Relaxed structures from a DFT study of MeOH adsorbed on bare GaN(10-10)

They can include metastable forms and reference structures, such as a clean host or a free molecule. Learned potentials proposed many of the starting structures, and made any amorphous part.

A slab (CGa48H4N48O), relaxed in r2SCAN+rVV10 with the first 48 atoms held:
102
Lattice="10.8451 0 0 -4.9375 9.0948 0 0 0 26" pbc="T T F"
N 8.517 0.959 5
N 0.464 2.475 5
N 3.256 3.991 5
N 6.048 5.507 5
N -2.005 7.022 5
N 0.787 8.538 5
Ga 1.319 0.9 5.248
Ga 4.111 2.416 5.248
Ga 6.903 3.932 5.249
Ga -1.15 5.448 5.248
Ga 1.642 6.963 5.248
Ga 4.434 8.479 5.248
Ga 6.825 0.746 5.797
Ga -1.228 2.262 5.797
Ga 1.564 3.777 5.797
Ga 4.356 5.293 5.797
Ga -3.697 6.809 5.797
Ga -0.904 8.325 5.797
N 3.105 0.939 5.881
N 5.897 2.455 5.882
N -2.155 3.97 5.882
N 0.637 5.486 5.881
N 3.429 7.002 5.881
N -4.624 8.518 5.881
N 7.118 0.207 7.729
N -0.935 1.723 7.729
N 1.857 3.238 7.729
N 4.649 4.754 7.729
N -3.404 6.27 7.729
N -0.612 7.786 7.729
Ga -0.011 0.02 7.779
Ga 2.781 1.536 7.779
Ga 5.574 3.052 7.779
Ga -2.48 4.567 7.779
Ga 0.313 6.083 7.779
Ga 3.105 7.599 7.779
N 1.699 0.199 8.649
Ga 8.215 1.515 8.622
N 4.491 1.715 8.649
Ga 0.163 3.03 8.622
N 7.283 3.232 8.65
Ga 2.955 4.546 8.622
N -0.769 4.747 8.649
Ga 5.747 6.062 8.622
N 2.023 6.262 8.649
Ga -2.306 7.577 8.622
N 4.815 7.778 8.649
Ga 0.486 9.093 8.622
Ga 1.395 0.763 10.506
N 8.517 0.96 10.472
Ga 4.188 2.268 10.509
N 0.453 2.469 10.483
Ga 6.984 3.784 10.508
N 3.252 3.985 10.481
Ga -1.067 5.301 10.511
N 6.051 5.505 10.479
Ga 1.716 6.826 10.505
N -1.997 7.023 10.482
Ga 4.505 8.349 10.495
N 0.795 8.542 10.477
Ga 1.538 3.803 11.35
Ga 4.34 5.315 11.335
Ga -3.705 6.836 11.336
Ga 6.818 0.793 11.373
N 3.086 0.961 11.403
Ga 9.579 2.288 11.383
N 5.878 2.486 11.389
N -2.169 4.001 11.394
N 0.63 5.515 11.404
N 3.431 7.027 11.404
Ga -0.909 8.362 11.352
N 6.198 8.531 11.407
N 7.13 0.203 13.211
N 9.906 1.702 13.242
N 1.869 3.211 13.248
N 4.658 4.722 13.239
N -3.38 6.245 13.241
Ga 0.036 0.055 13.275
Ga 2.809 1.507 13.34
Ga 5.625 2.997 13.327
Ga 8.381 4.494 13.332
Ga 0.326 6.05 13.341
Ga 3.05 7.589 13.27
N -0.59 7.763 13.251
Ga 5.372 0.145 13.894
Ga 0.073 3.161 13.882
Ga 2.869 4.686 13.869
Ga 5.717 6.117 13.869
Ga -2.37 7.725 13.87
N 1.696 0.195 14.135
N 4.495 1.717 14.129
N 7.281 3.233 14.136
N -0.769 4.746 14.125
N 2.033 6.27 14.137
N 4.829 7.755 14.109
Ga 8.174 1.595 14.184
H 4.631 8.11 15.053
O 8.545 0.71 15.76
H 1.753 8.885 16.087
C 7.419 0.486 16.566
H 6.877 1.411 16.803
H 7.718 0.005 17.502

A slab (CGa48H4N48O), relaxed in r2SCAN+rVV10 with the first 48 atoms held:
102
Lattice="10.8451 0 0 -4.9375 9.0948 0 0 0 26" pbc="T T F"
N 8.517 0.959 5
N 0.464 2.475 5
N 3.256 3.991 5
N 6.048 5.507 5
N -2.005 7.022 5
N 0.787 8.538 5
Ga 1.319 0.9 5.248
Ga 4.111 2.416 5.248
Ga 6.903 3.932 5.249
Ga -1.15 5.448 5.248
Ga 1.642 6.963 5.248
Ga 4.434 8.479 5.248
Ga 6.825 0.746 5.797
Ga -1.228 2.262 5.797
Ga 1.564 3.777 5.797
Ga 4.356 5.293 5.797
Ga -3.697 6.809 5.797
Ga -0.904 8.325 5.797
N 3.105 0.939 5.881
N 5.897 2.455 5.882
N -2.155 3.97 5.882
N 0.637 5.486 5.881
N 3.429 7.002 5.881
N -4.624 8.518 5.881
N 7.118 0.207 7.729
N -0.935 1.723 7.729
N 1.857 3.238 7.729
N 4.649 4.754 7.729
N -3.404 6.27 7.729
N -0.612 7.786 7.729
Ga -0.011 0.02 7.779
Ga 2.781 1.536 7.779
Ga 5.574 3.052 7.779
Ga -2.48 4.567 7.779
Ga 0.313 6.083 7.779
Ga 3.105 7.599 7.779
N 1.699 0.199 8.649
Ga 8.215 1.515 8.622
N 4.491 1.715 8.649
Ga 0.163 3.03 8.622
N 7.283 3.232 8.65
Ga 2.955 4.546 8.622
N -0.769 4.747 8.649
Ga 5.747 6.062 8.622
N 2.023 6.262 8.649
Ga -2.306 7.577 8.622
N 4.815 7.778 8.649
Ga 0.486 9.093 8.622
Ga 1.389 0.77 10.495
N 8.524 0.963 10.476
Ga 4.186 2.279 10.506
N 0.464 2.475 10.473
Ga 6.98 3.784 10.509
N 3.245 3.985 10.483
Ga -1.069 5.299 10.507
N 6.043 5.502 10.481
Ga 1.725 6.817 10.511
N -2.002 7.02 10.479
Ga 4.508 8.342 10.505
N 0.795 8.539 10.482
Ga 4.33 5.319 11.35
Ga 7.132 6.831 11.335
Ga -0.913 8.352 11.336
Ga 6.82 0.783 11.352
N 3.083 0.952 11.407
Ga -1.235 2.309 11.373
N 5.878 2.477 11.403
Ga 1.526 3.804 11.383
N 8.67 4.002 11.389
N 0.623 5.517 11.394
N 3.422 7.031 11.404
N -4.622 8.543 11.404
N -0.923 1.719 13.211
N 1.852 3.219 13.242
N 4.661 4.727 13.248
N 7.45 6.238 13.238
N -0.589 7.761 13.24
Ga 10.779 0.011 13.269
N 7.139 0.184 13.251
Ga 2.828 1.571 13.276
Ga 5.6 3.023 13.341
Ga -2.428 4.513 13.327
Ga 0.328 6.011 13.331
Ga 3.118 7.566 13.341
Ga 5.359 0.146 13.87
Ga 8.164 1.661 13.894
Ga 2.865 4.677 13.882
Ga 5.66 6.202 13.869
Ga -2.336 7.633 13.869
N 1.712 0.176 14.109
N 4.488 1.711 14.135
N 7.287 3.233 14.128
N -0.773 4.749 14.136
N 2.022 6.262 14.125
N 4.824 7.787 14.136
Ga 0.12 3.112 14.184
H 1.513 0.53 15.053
O 0.491 2.229 15.761
H 9.488 1.296 16.084
C -0.637 2 16.563
H -1.185 2.922 16.796
H -0.338 1.525 17.502

A slab (CGa48H4N48O), relaxed in r2SCAN+rVV10 with the first 48 atoms held:
102
Lattice="10.8451 0 0 -4.9375 9.0948 0 0 0 26" pbc="T T F"
N 8.517 0.959 5
N 0.464 2.475 5
N 3.256 3.991 5
N 6.048 5.507 5
N -2.005 7.022 5
N 0.787 8.538 5
Ga 1.319 0.9 5.248
Ga 4.111 2.416 5.248
Ga 6.903 3.932 5.249
Ga -1.15 5.448 5.248
Ga 1.642 6.963 5.248
Ga 4.434 8.479 5.248
Ga 6.825 0.746 5.797
Ga -1.228 2.262 5.797
Ga 1.564 3.777 5.797
Ga 4.356 5.293 5.797
Ga -3.697 6.809 5.797
Ga -0.904 8.325 5.797
N 3.105 0.939 5.881
N 5.897 2.455 5.882
N -2.155 3.97 5.882
N 0.637 5.486 5.881
N 3.429 7.002 5.881
N -4.624 8.518 5.881
N 7.118 0.207 7.729
N -0.935 1.723 7.729
N 1.857 3.238 7.729
N 4.649 4.754 7.729
N -3.404 6.27 7.729
N -0.612 7.786 7.729
Ga -0.011 0.02 7.779
Ga 2.781 1.536 7.779
Ga 5.574 3.052 7.779
Ga -2.48 4.567 7.779
Ga 0.313 6.083 7.779
Ga 3.105 7.599 7.779
N 1.699 0.199 8.649
Ga 8.215 1.515 8.622
N 4.491 1.715 8.649
Ga 0.163 3.03 8.622
N 7.283 3.232 8.65
Ga 2.955 4.546 8.622
N -0.769 4.747 8.649
Ga 5.747 6.062 8.622
N 2.023 6.262 8.649
Ga -2.306 7.577 8.622
N 4.815 7.778 8.649
Ga 0.486 9.093 8.622
Ga 1.401 0.755 10.509
N 8.517 0.956 10.479
Ga 4.184 2.278 10.506
N 0.471 2.476 10.481
Ga 6.973 3.802 10.496
N 3.267 3.997 10.483
Ga -1.075 5.311 10.505
N 6.047 5.507 10.473
Ga 1.72 6.814 10.511
N -2.013 7.018 10.477
Ga 4.514 8.33 10.507
N 0.783 8.532 10.482
Ga 6.807 0.767 11.336
Ga -1.237 2.287 11.335
Ga 1.557 3.814 11.35
N 3.097 0.967 11.403
N 5.898 2.481 11.407
N 8.667 3.982 11.405
Ga 4.355 5.34 11.382
N 0.616 5.508 11.404
Ga 7.113 6.84 11.374
N 3.411 7.03 11.394
Ga -0.932 8.349 11.351
N -4.64 8.551 11.389
N 7.126 0.173 13.24
N -0.913 1.697 13.238
N 1.874 3.213 13.248
N 4.668 4.747 13.241
N 7.437 6.257 13.213
Ga 2.79 1.498 13.34
Ga 5.518 3.031 13.275
Ga -2.442 4.608 13.27
Ga 0.333 6.054 13.341
Ga 3.157 7.546 13.331
N -0.604 7.755 13.25
Ga 5.914 9.042 13.327
Ga 5.335 0.133 13.87
Ga 8.185 1.569 13.869
Ga 0.092 3.178 13.869
Ga 2.893 4.692 13.882
Ga -2.401 7.701 13.893
N 1.696 0.198 14.128
N 4.497 1.715 14.134
N 7.296 3.206 14.109
N -0.781 4.743 14.137
N 2.023 6.262 14.125
N 4.815 7.782 14.137
Ga 5.7 6.14 14.185
H 7.104 3.566 15.052
O 6.226 5.337 15.76
H -2.834 6.377 16.111
C 7.026 6.15 16.579
H 6.548 7.109 16.818
H 7.252 5.629 17.514

A slab (CGa48H4N48O), relaxed in r2SCAN+rVV10 with the first 48 atoms held:
102
Lattice="10.8451 0 0 -4.9375 9.0948 0 0 0 26" pbc="T T F"
N 8.517 0.959 5
N 0.464 2.475 5
N 3.256 3.991 5
N 6.048 5.507 5
N -2.005 7.022 5
N 0.787 8.538 5
Ga 1.319 0.9 5.248
Ga 4.111 2.416 5.248
Ga 6.903 3.932 5.249
Ga -1.15 5.448 5.248
Ga 1.642 6.963 5.248
Ga 4.434 8.479 5.248
Ga 6.825 0.746 5.797
Ga -1.228 2.262 5.797
Ga 1.564 3.777 5.797
Ga 4.356 5.293 5.797
Ga -3.697 6.809 5.797
Ga -0.904 8.325 5.797
N 3.105 0.939 5.881
N 5.897 2.455 5.882
N -2.155 3.97 5.882
N 0.637 5.486 5.881
N 3.429 7.002 5.881
N -4.624 8.518 5.881
N 7.118 0.207 7.729
N -0.935 1.723 7.729
N 1.857 3.238 7.729
N 4.649 4.754 7.729
N -3.404 6.27 7.729
N -0.612 7.786 7.729
Ga -0.011 0.02 7.779
Ga 2.781 1.536 7.779
Ga 5.574 3.052 7.779
Ga -2.48 4.567 7.779
Ga 0.313 6.083 7.779
Ga 3.105 7.599 7.779
N 1.699 0.199 8.649
Ga 8.215 1.515 8.622
N 4.491 1.715 8.649
Ga 0.163 3.03 8.622
N 7.283 3.232 8.65
Ga 2.955 4.546 8.622
N -0.769 4.747 8.649
Ga 5.747 6.062 8.622
N 2.023 6.262 8.649
Ga -2.306 7.577 8.622
N 4.815 7.778 8.649
Ga 0.486 9.093 8.622
Ga 1.399 0.755 10.509
N 8.514 0.957 10.48
Ga 4.191 2.271 10.508
N 0.464 2.47 10.479
Ga 6.981 3.786 10.511
N 3.258 3.988 10.479
Ga -1.075 5.307 10.507
N 6.05 5.503 10.478
Ga 1.72 6.823 10.506
N -2.001 7.024 10.48
Ga 4.51 8.339 10.509
N 0.79 8.535 10.477
Ga 9.597 2.292 11.344
Ga 1.546 3.808 11.342
Ga 4.339 5.327 11.343
Ga -3.713 6.843 11.341
Ga 6.802 0.773 11.361
N 3.092 0.965 11.401
N 5.883 2.48 11.402
N -2.168 3.997 11.404
N 0.624 5.51 11.398
N 3.414 7.027 11.403
Ga -0.913 8.361 11.358
N -4.639 8.544 11.405
N 7.126 0.184 13.236
N -0.922 1.7 13.244
N 1.867 3.216 13.239
N 4.661 4.732 13.239
N 7.452 6.244 13.238
N -0.595 7.766 13.237
Ga 2.815 1.511 13.33
Ga 5.578 3.011 13.333
Ga 8.378 4.536 13.336
Ga 0.322 6.057 13.315
Ga 3.119 7.579 13.332
Ga -4.93 9.089 13.338
Ga -2.383 7.726 13.848
Ga 8.129 1.657 13.866
Ga 0.08 3.181 13.865
Ga 2.874 4.695 13.858
Ga 5.665 6.211 13.863
Ga 5.366 0.112 13.986
N 1.705 0.205 14.136
N 7.277 3.233 14.135
N -0.772 4.757 14.143
N 2.016 6.268 14.138
N 4.813 7.784 14.139
N 4.486 1.726 14.153
O 0.604 8.884 15.993
H 0.9 6.882 16.198
H 4.972 0.52 16.287
H -0.776 7.401 16.545
C 0.282 7.643 16.67
H 0.523 7.746 17.727

A slab (CGa48H4N48O), relaxed in r2SCAN+rVV10 with the first 48 atoms held:
102
Lattice="10.8451 0 0 -4.9375 9.0948 0 0 0 26" pbc="T T F"
N 8.517 0.959 5
N 0.464 2.475 5
N 3.256 3.991 5
N 6.048 5.507 5
N -2.005 7.022 5
N 0.787 8.538 5
Ga 1.319 0.9 5.248
Ga 4.111 2.416 5.248
Ga 6.903 3.932 5.249
Ga -1.15 5.448 5.248
Ga 1.642 6.963 5.248
Ga 4.434 8.479 5.248
Ga 6.825 0.746 5.797
Ga -1.228 2.262 5.797
Ga 1.564 3.777 5.797
Ga 4.356 5.293 5.797
Ga -3.697 6.809 5.797
Ga -0.904 8.325 5.797
N 3.105 0.939 5.881
N 5.897 2.455 5.882
N -2.155 3.97 5.882
N 0.637 5.486 5.881
N 3.429 7.002 5.881
N -4.624 8.518 5.881
N 7.118 0.207 7.729
N -0.935 1.723 7.729
N 1.857 3.238 7.729
N 4.649 4.754 7.729
N -3.404 6.27 7.729
N -0.612 7.786 7.729
Ga -0.011 0.02 7.779
Ga 2.781 1.536 7.779
Ga 5.574 3.052 7.779
Ga -2.48 4.567 7.779
Ga 0.313 6.083 7.779
Ga 3.105 7.599 7.779
N 1.699 0.199 8.649
Ga 8.215 1.515 8.622
N 4.491 1.715 8.649
Ga 0.163 3.03 8.622
N 7.283 3.232 8.65
Ga 2.955 4.546 8.622
N -0.769 4.747 8.649
Ga 5.747 6.062 8.622
N 2.023 6.262 8.649
Ga -2.306 7.577 8.622
N 4.815 7.778 8.649
Ga 0.486 9.093 8.622
Ga 1.399 0.755 10.509
N 8.514 0.957 10.48
Ga 4.19 2.271 10.508
N 0.464 2.47 10.479
Ga 6.98 3.786 10.511
N 3.258 3.988 10.479
Ga -1.075 5.307 10.506
N 6.05 5.503 10.478
Ga 1.72 6.823 10.506
N -2.001 7.024 10.48
Ga 4.51 8.339 10.509
N 0.79 8.535 10.476
Ga 9.597 2.292 11.344
Ga 1.546 3.808 11.342
Ga 4.339 5.327 11.343
Ga -3.714 6.843 11.341
Ga 6.801 0.773 11.361
N 3.092 0.965 11.401
N 5.882 2.48 11.402
N -2.168 3.997 11.404
N 0.623 5.51 11.397
N 3.414 7.027 11.403
Ga -0.913 8.361 11.358
N -4.639 8.544 11.405
N 7.125 0.184 13.237
N -0.923 1.7 13.244
N 1.867 3.216 13.239
N 4.661 4.732 13.239
N 7.452 6.244 13.238
N -0.595 7.766 13.236
Ga 2.815 1.511 13.33
Ga 5.578 3.011 13.333
Ga 8.378 4.536 13.336
Ga 0.322 6.057 13.314
Ga 3.118 7.579 13.332
Ga -4.93 9.089 13.338
Ga -2.383 7.726 13.848
Ga 8.129 1.657 13.866
Ga 0.08 3.181 13.865
Ga 2.874 4.695 13.858
Ga 5.665 6.211 13.864
Ga 5.365 0.112 13.986
N 1.705 0.205 14.136
N 7.276 3.233 14.135
N -0.772 4.757 14.143
N 2.015 6.268 14.138
N 4.812 7.784 14.139
N 4.486 1.726 14.152
O 0.594 8.88 15.993
H 0.873 6.874 16.191
H 4.964 0.518 16.284
H -0.8 7.407 16.534
C 0.259 7.639 16.664
H 0.498 7.736 17.722

A slab (CGa48H4N48O), relaxed in r2SCAN+rVV10 with the first 48 atoms held:
102
Lattice="10.8451 0 0 -4.9375 9.0948 0 0 0 26" pbc="T T F"
N 8.517 0.959 5
N 0.464 2.475 5
N 3.256 3.991 5
N 6.048 5.507 5
N -2.005 7.022 5
N 0.787 8.538 5
Ga 1.319 0.9 5.248
Ga 4.111 2.416 5.248
Ga 6.903 3.932 5.249
Ga -1.15 5.448 5.248
Ga 1.642 6.963 5.248
Ga 4.434 8.479 5.248
Ga 6.825 0.746 5.797
Ga -1.228 2.262 5.797
Ga 1.564 3.777 5.797
Ga 4.356 5.293 5.797
Ga -3.697 6.809 5.797
Ga -0.904 8.325 5.797
N 3.105 0.939 5.881
N 5.897 2.455 5.882
N -2.155 3.97 5.882
N 0.637 5.486 5.881
N 3.429 7.002 5.881
N -4.624 8.518 5.881
N 7.118 0.207 7.729
N -0.935 1.723 7.729
N 1.857 3.238 7.729
N 4.649 4.754 7.729
N -3.404 6.27 7.729
N -0.612 7.786 7.729
Ga -0.011 0.02 7.779
Ga 2.781 1.536 7.779
Ga 5.574 3.052 7.779
Ga -2.48 4.567 7.779
Ga 0.313 6.083 7.779
Ga 3.105 7.599 7.779
N 1.699 0.199 8.649
Ga 8.215 1.515 8.622
N 4.491 1.715 8.649
Ga 0.163 3.03 8.622
N 7.283 3.232 8.65
Ga 2.955 4.546 8.622
N -0.769 4.747 8.649
Ga 5.747 6.062 8.622
N 2.023 6.262 8.649
Ga -2.306 7.577 8.622
N 4.815 7.778 8.649
Ga 0.486 9.093 8.622
Ga 1.399 0.755 10.51
N 8.514 0.957 10.48
Ga 4.189 2.27 10.508
N 0.466 2.471 10.478
Ga 6.981 3.786 10.51
N 3.258 3.988 10.479
Ga -1.073 5.307 10.509
N 6.052 5.504 10.479
Ga 1.717 6.822 10.506
N -2.001 7.023 10.48
Ga 4.512 8.34 10.506
N 0.788 8.535 10.476
Ga -1.246 2.294 11.34
Ga 1.546 3.81 11.343
Ga 4.341 5.325 11.342
Ga -3.711 6.843 11.344
Ga 6.799 0.773 11.358
N 3.092 0.965 11.402
N 5.882 2.48 11.401
N -2.169 3.997 11.405
N 0.623 5.512 11.403
N 3.416 7.026 11.397
Ga -0.915 8.36 11.36
N 6.206 8.543 11.404
N 7.125 0.182 13.237
N -0.919 1.7 13.238
N 1.869 3.216 13.239
N 4.663 4.733 13.239
N -3.392 6.247 13.244
N -0.597 7.767 13.236
Ga 2.813 1.51 13.333
Ga 5.576 3.01 13.33
Ga 8.377 4.538 13.338
Ga 0.322 6.061 13.332
Ga 3.122 7.577 13.314
Ga -4.929 9.087 13.336
Ga 8.133 1.659 13.848
Ga 0.082 3.18 13.863
Ga 2.874 4.695 13.858
Ga 5.665 6.213 13.865
Ga -2.379 7.728 13.866
Ga 5.36 0.109 13.986
N 1.701 0.206 14.135
N 7.276 3.229 14.136
N -0.773 4.752 14.139
N 2.022 6.271 14.138
N 4.808 7.786 14.143
N 4.485 1.726 14.152
O 0.601 8.883 15.992
H 2.129 7.554 16.188
H 5.235 0.663 16.286
H 7.532 0.149 16.544
C 1.822 8.482 16.666
H 1.606 8.328 17.722

A slab (CGa48H4N48O), relaxed in r2SCAN+rVV10 with the first 48 atoms held:
102
Lattice="10.8451 0 0 -4.9375 9.0948 0 0 0 26" pbc="T T F"
N 8.517 0.959 5
N 0.464 2.475 5
N 3.256 3.991 5
N 6.048 5.507 5
N -2.005 7.022 5
N 0.787 8.538 5
Ga 1.319 0.9 5.248
Ga 4.111 2.416 5.248
Ga 6.903 3.932 5.249
Ga -1.15 5.448 5.248
Ga 1.642 6.963 5.248
Ga 4.434 8.479 5.248
Ga 6.825 0.746 5.797
Ga -1.228 2.262 5.797
Ga 1.564 3.777 5.797
Ga 4.356 5.293 5.797
Ga -3.697 6.809 5.797
Ga -0.904 8.325 5.797
N 3.105 0.939 5.881
N 5.897 2.455 5.882
N -2.155 3.97 5.882
N 0.637 5.486 5.881
N 3.429 7.002 5.881
N -4.624 8.518 5.881
N 7.118 0.207 7.729
N -0.935 1.723 7.729
N 1.857 3.238 7.729
N 4.649 4.754 7.729
N -3.404 6.27 7.729
N -0.612 7.786 7.729
Ga -0.011 0.02 7.779
Ga 2.781 1.536 7.779
Ga 5.574 3.052 7.779
Ga -2.48 4.567 7.779
Ga 0.313 6.083 7.779
Ga 3.105 7.599 7.779
N 1.699 0.199 8.649
Ga 8.215 1.515 8.622
N 4.491 1.715 8.649
Ga 0.163 3.03 8.622
N 7.283 3.232 8.65
Ga 2.955 4.546 8.622
N -0.769 4.747 8.649
Ga 5.747 6.062 8.622
N 2.023 6.262 8.649
Ga -2.306 7.577 8.622
N 4.815 7.778 8.649
Ga 0.486 9.093 8.622
Ga 1.395 0.761 10.495
N 8.517 0.952 10.481
Ga 4.191 2.27 10.506
N 0.464 2.475 10.48
Ga 6.973 3.793 10.508
N 3.261 3.987 10.481
Ga -1.073 5.308 10.506
N 6.052 5.514 10.483
Ga 1.72 6.829 10.507
N -2.004 7.019 10.473
Ga 4.513 8.332 10.506
N 0.779 8.538 10.482
Ga 9.591 2.299 11.339
Ga 1.546 3.821 11.339
Ga 6.801 0.774 11.352
N 3.083 0.955 11.397
N 5.881 2.479 11.404
N 8.671 3.996 11.392
Ga 4.344 5.328 11.351
N 0.625 5.517 11.393
Ga -3.69 6.836 11.379
N 3.417 7.03 11.404
Ga -0.931 8.335 11.379
N -4.625 8.545 11.399
N 9.925 1.692 13.239
N 1.874 3.21 13.238
N 4.662 4.73 13.25
N -3.388 6.263 13.242
N -0.622 7.77 13.238
N 7.127 0.182 13.252
Ga 2.833 1.523 13.269
Ga 5.588 3.021 13.341
Ga 8.365 4.549 13.32
Ga 0.325 6.078 13.323
Ga 3.121 7.571 13.341
Ga 5.883 9.065 13.271
Ga 0.076 3.189 13.837
Ga 5.333 0.124 13.888
Ga 8.133 1.66 13.873
Ga 2.874 4.695 13.872
Ga 5.684 6.204 13.882
N 1.709 0.19 14.087
N 4.485 1.713 14.134
N 7.284 3.234 14.129
N -0.773 4.754 14.089
N 2.019 6.266 14.128
N 4.821 7.783 14.133
Ga -2.304 7.562 14.199
H 1.589 0.404 15.079
O -2.207 7.41 15.988
H -2.774 5.419 16.33
H -1.086 5.793 16.678
C -2.101 6.202 16.71
H -2.37 6.401 17.752
